Relaxed surfaces of K2GeSe3 (P-1)

Miller indices refer to the conventional cell with roughly a = 6.9 Å, b = 7.4 Å, c = 8.6 Å, alpha = 75.3°, beta = 73.2°, gamma = 66.8°. A slab's termination, or an adsorbate's site, needn't be the most stable one. Unless it was free, the lattice is the bulk crystal's, which may come from another functional.

A (101) slab with C added as an adsorbate (1 C, 4 Ge, 8 K and 12 Se atoms), relaxed in r2SCAN with the first 14 atoms held:
25
Lattice="7.4749 0 0 -0.5017 9.2602 0 0 0 24.7787" pbc="T T F"
K 5.322 0.856 6.692
Se 2.596 7.717 6.724
Se 1.662 2.113 6.783
K 0.227 5.556 7.309
Se 4.981 3.841 7.932
Ge 1.384 9.232 7.935
Ge 2.934 3.058 8.643
Se 6.841 8.482 8.794
K 4.175 6.583 9.555
Se 3.263 0.92 9.733
Se 1.66 4.413 10.017
K 6.731 2.118 10.412
K 0.471 7.177 11.867
Se 5.541 4.883 12.262
K 3.071 2.755 12.714
Se 4.059 8.398 12.759
Se 0.434 0.946 13.312
Ge 4.212 6.188 13.641
Se 2.115 5.527 14.319
Ge 5.984 0.257 14.436
K 7.143 3.633 14.956
Se 4.654 1.748 15.574
K 1.795 8.643 15.605
Se 5.639 6.577 15.687
C 6.21 8.251 15.72

A (101) slab with C added as an adsorbate (1 C, 4 Ge, 8 K and 12 Se atoms), relaxed in r2SCAN with the first 14 atoms held:
25
Lattice="7.4749 0 0 -0.5017 9.2602 0 0 0 24.7787" pbc="T T F"
K 5.322 0.856 6.692
Se 2.596 7.717 6.724
Se 1.662 2.113 6.783
K 0.227 5.556 7.309
Se 4.981 3.841 7.932
Ge 1.384 9.232 7.935
Ge 2.934 3.058 8.643
Se 6.841 8.482 8.794
K 4.175 6.583 9.555
Se 3.263 0.92 9.733
Se 1.66 4.413 10.017
K 6.731 2.118 10.412
K 0.471 7.177 11.867
Se 5.541 4.883 12.262
K 2.924 2.737 12.603
Se 3.776 8.316 12.699
Se 0.264 0.908 13.341
Ge 4.565 6.331 13.759
Ge 5.822 0.195 14.545
Se 2.408 5.501 14.669
K 6.827 3.686 15.116
Se 6.05 7.12 15.429
K 1.824 8.874 15.507
C 2.243 3.881 15.564
Se 3.622 2.766 15.961

A (101) slab (4 Ge, 8 K and 12 Se atoms), relaxed in r2SCAN with the first 14 atoms held:
24
Lattice="7.4749 0 0 -0.5017 9.2602 0 0 0 24.7787" pbc="T T F"
K 5.322 0.856 6.692
Se 2.596 7.717 6.724
Se 1.662 2.113 6.783
K 0.227 5.556 7.309
Se 4.981 3.841 7.932
Ge 1.384 9.232 7.935
Ge 2.934 3.058 8.643
Se 6.841 8.482 8.794
K 4.175 6.583 9.555
Se 3.263 0.92 9.733
Se 1.66 4.413 10.017
K 6.731 2.118 10.412
K 0.471 7.177 11.867
Se 5.541 4.883 12.262
Se 3.935 8.376 12.552
K 3.027 2.713 12.728
Se 0.358 0.814 13.486
Ge 4.268 6.236 13.638
Ge 5.818 0.06 14.348
Se 2.218 5.455 14.343
K 6.973 3.74 14.974
Se 5.542 7.177 15.498
Se 4.607 1.573 15.562
K 1.872 8.438 15.588
